Relaxed surfaces of Ti12Li8FB32 (P-6m2)

Miller indices refer to the conventional cell with roughly a = 6.0 Å, c = 15.6 Å. A slab's termination, or an adsorbate's site, needn't be the most stable one. Unless it was free, the lattice is the bulk crystal's, which may come from another functional.

A (20-23) slab (160 B, 5 F, 40 Li and 60 Ti atoms), relaxed in r2SCAN with the first 106 atoms held:
265
Lattice="6.0482 0 0 3.0241 34.9972 0 0 0 26.4004" pbc="T T F"
B 6.048 19.783 11.043
Ti 3.024 0.529 11.137
Ti 6.048 0.526 11.131
B 1.508 2.349 11.072
B 4.54 2.349 11.072
Ti 4.532 18.022 11.137
Ti 7.564 18.022 11.137
B 3.024 19.844 11.078
B 3.024 16.194 11.193
B 6.048 16.194 11.193
B 4.536 33.692 11.193
B 7.561 33.692 11.193
B 6.048 8.878 11.429
B 4.54 26.379 11.424
B 7.557 26.379 11.424
Li 1.627 7.168 11.468
Li 4.421 7.168 11.468
B 3.024 8.942 11.457
Li 6.048 24.577 11.646
Li 3.024 24.749 11.584
Ti 3.024 13.971 12.03
Ti 6.048 13.971 12.03
B 1.512 15.803 11.974
B 4.536 15.803 11.974
Ti 4.537 31.469 12.03
Ti 7.56 31.469 12.03
B 3.024 33.3 11.973
B 6.048 33.301 11.973
B 1.512 12.14 12.087
B 4.536 12.14 12.087
B 3.024 29.639 12.087
B 6.048 29.638 12.087
F 6.048 22.524 12.42
Li 3.024 3.193 12.476
Li 4.651 20.833 12.473
Li 7.446 20.833 12.473
B 1.51 1.539 12.623
B 4.538 1.539 12.623
B 6.048 19.039 12.62
B 3.024 19.073 12.64
Li 6.048 3.246 12.651
Ti 1.508 9.918 12.927
Ti 4.54 9.918 12.927
B 3.024 11.749 12.867
B 6.048 11.747 12.866
Ti 3.024 27.413 12.923
Ti 6.048 27.42 12.921
B 4.536 29.246 12.867
B 7.561 29.246 12.867
B 3.024 8.121 12.996
B 6.048 8.085 12.98
B 4.538 25.618 12.999
B 7.558 25.618 12.999
B 6.048 1.109 13.383
B 3.024 1.17 13.418
B 4.532 18.671 13.413
B 7.564 18.671 13.413
B 1.512 15.018 13.533
B 4.536 15.018 13.533
Ti 3.024 16.849 13.471
Ti 6.048 16.851 13.477
B 3.024 32.517 13.533
B 6.048 32.517 13.533
Ti 4.54 34.344 13.477
Ti 7.557 34.344 13.477
B 1.508 7.705 13.764
B 4.54 7.705 13.764
Li 4.651 23.491 13.808
Li 7.446 23.491 13.808
B 3.024 25.2 13.769
B 6.048 25.265 13.797
Li 3.024 6.074 13.924
Li 6.048 5.903 13.986
B 3.024 14.625 14.313
B 6.048 14.627 14.313
B 4.536 32.125 14.314
B 7.561 32.125 14.314
B 3.024 10.964 14.427
B 6.048 10.964 14.427
Ti 1.512 12.795 14.37
Ti 4.537 12.795 14.37
B 4.536 28.463 14.427
B 7.56 28.463 14.427
Ti 3.024 30.294 14.37
Ti 6.048 30.294 14.37
Li 1.397 2.159 14.813
Li 4.651 2.159 14.813
F 6.048 3.85 14.76
Li 6.048 19.516 14.816
B 3.024 0.398 14.98
B 6.048 0.365 14.96
B 4.534 17.862 14.963
B 7.562 17.862 14.963
Li 3.024 19.568 14.991
B 1.512 10.571 15.207
B 4.536 10.571 15.207
B 3.024 28.07 15.206
B 6.048 28.072 15.208
B 1.51 6.943 15.339
B 4.538 6.943 15.339
Ti 3.024 8.739 15.263
Ti 6.048 8.745 15.261
B 3.024 24.408 15.321
B 6.048 24.444 15.336
Ti 4.532 26.241 15.267
Ti 7.564 26.241 15.267
Li 6.048 5.056 7.127
B 3.024 32.083 7.477
B 6.048 32.082 7.477
Ti 4.536 33.72 7.456
Ti 7.56 33.72 7.456
B 1.511 14.364 7.631
B 4.537 14.364 7.631
Li 4.337 23.147 7.982
Li 7.76 23.147 7.982
B 1.528 3.844 8.102
B 4.52 3.844 8.102
B 3.024 14.096 8.07
B 6.048 14.088 8.071
B 4.537 31.595 8.103
B 7.56 31.595 8.103
Li 3.024 5.538 8.171
B 3.024 21.284 8.178
Ti 1.512 12.161 8.271
Ti 4.536 12.161 8.271
B 6.048 21.504 8.287
Ti 3.024 29.764 8.266
Ti 6.048 29.754 8.263
B 3.024 10.548 8.414
B 6.048 10.556 8.415
F 3.024 24.446 8.367
B 4.534 28.141 8.413
B 7.562 28.141 8.413
B 6.048 3.431 8.55
B 3.024 3.383 8.564
B 4.534 20.993 8.599
B 7.562 20.993 8.599
Ti 6.048 19.144 8.834
B 3.024 34.849 8.819
B 6.048 34.842 8.819
Ti 1.52 1.68 8.87
Ti 4.529 1.68 8.87
B 1.509 17.435 8.902
B 4.539 17.435 8.902
Ti 3.024 19.113 8.857
B 6.048 27.612 9.049
B 1.515 10.07 9.069
B 4.533 10.07 9.069
Li 4.385 25.864 9.1
Li 7.712 25.864 9.1
B 3.024 27.672 9.09
Li 6.048 8.431 9.216
Li 3.024 8.32 9.307
B 3.024 16.988 9.562
B 6.048 16.997 9.566
B 4.536 34.474 9.617
B 7.561 34.474 9.617
B 3.024 13.309 9.708
B 6.048 13.306 9.71
Ti 1.512 15.174 9.699
Ti 4.536 15.174 9.699
B 4.536 30.81 9.729
B 7.56 30.81 9.729
Ti 3.024 32.658 9.725
Ti 6.048 32.656 9.725
F 3.024 6.173 10.015
Li 1.631 4.515 10.2
Li 4.417 4.515 10.2
Li 3.024 21.882 10.236
B 3.024 2.671 10.285
B 6.048 2.726 10.271
B 4.54 20.183 10.264
B 7.557 20.183 10.264
B 1.512 12.924 10.508
B 4.536 12.924 10.508
B 3.024 30.424 10.517
B 6.048 30.422 10.514
B 1.514 9.275 10.649
B 4.535 9.275 10.649
Ti 3.024 11.1 10.627
Ti 6.048 11.09 10.626
Li 6.048 21.964 10.554
B 6.048 26.743 10.605
B 3.024 26.807 10.649
Ti 4.54 28.596 10.621
Ti 7.556 28.596 10.621
B 3.024 17.458 15.742
B 1.511 0.001 15.774
B 4.538 0.001 15.774
Ti 1.508 15.669 15.771
Ti 4.54 15.669 15.771
B 6.048 17.503 15.777
Ti 3.024 33.161 15.779
Ti 6.048 33.165 15.78
B 3.024 13.834 15.89
B 6.048 13.836 15.893
B 4.536 31.339 15.885
B 7.56 31.339 15.885
Li 1.367 4.808 16.105
Li 4.681 4.808 16.105
B 3.024 6.573 16.125
Li 3.024 22.342 16.075
Li 6.048 22.315 16.117
B 4.535 24.049 16.1
B 7.562 24.049 16.1
B 6.048 6.644 16.158
Ti 3.024 11.575 16.701
Ti 6.048 11.578 16.702
B 1.512 13.449 16.69
B 4.536 13.449 16.69
Ti 4.538 29.106 16.677
Ti 7.558 29.106 16.677
B 3.024 30.95 16.672
B 6.048 30.95 16.671
B 1.512 9.757 16.838
B 4.536 9.757 16.838
B 3.024 27.291 16.781
B 6.048 27.283 16.784
Li 3.024 0.804 17.226
Li 6.048 0.794 17.231
B 3.024 16.633 17.3
B 6.048 16.691 17.337
Li 1.66 18.443 17.29
Li 4.388 18.443 17.29
B 4.535 34.127 17.342
B 7.561 34.127 17.342
B 3.024 9.313 17.498
B 6.048 9.321 17.499
Ti 3.024 25.116 17.517
Ti 6.048 25.057 17.532
Ti 1.517 7.598 17.558
Ti 4.531 7.598 17.558
B 4.538 26.91 17.579
B 7.558 26.91 17.579
B 3.024 5.767 17.777
B 6.048 5.816 17.81
B 4.541 23.291 17.81
B 7.556 23.291 17.81
B 1.514 16.186 17.977
B 4.534 16.186 17.977
F 3.024 19.816 18.028
B 3.024 33.618 17.994
B 6.048 33.622 17.995
Ti 3.024 14.584 18.13
Ti 6.048 14.595 18.13
Ti 4.537 31.996 18.133
Ti 7.56 31.996 18.133
B 6.048 22.805 18.228
B 3.024 22.963 18.181
B 1.513 5.371 18.292
B 4.535 5.371 18.292
B 1.512 12.659 18.329
B 4.536 12.659 18.329
B 3.024 30.165 18.303
B 6.048 30.165 18.302
Li 4.354 21.125 18.418
Li 7.742 21.125 18.418
B 3.024 12.379 18.769
B 6.048 12.382 18.768
Ti 3.024 28.037 18.944
Ti 6.048 28.036 18.944
B 4.537 29.677 18.927
B 7.56 29.677 18.927
Li 3.024 4.285 19.352
Li 6.048 4.378 19.432
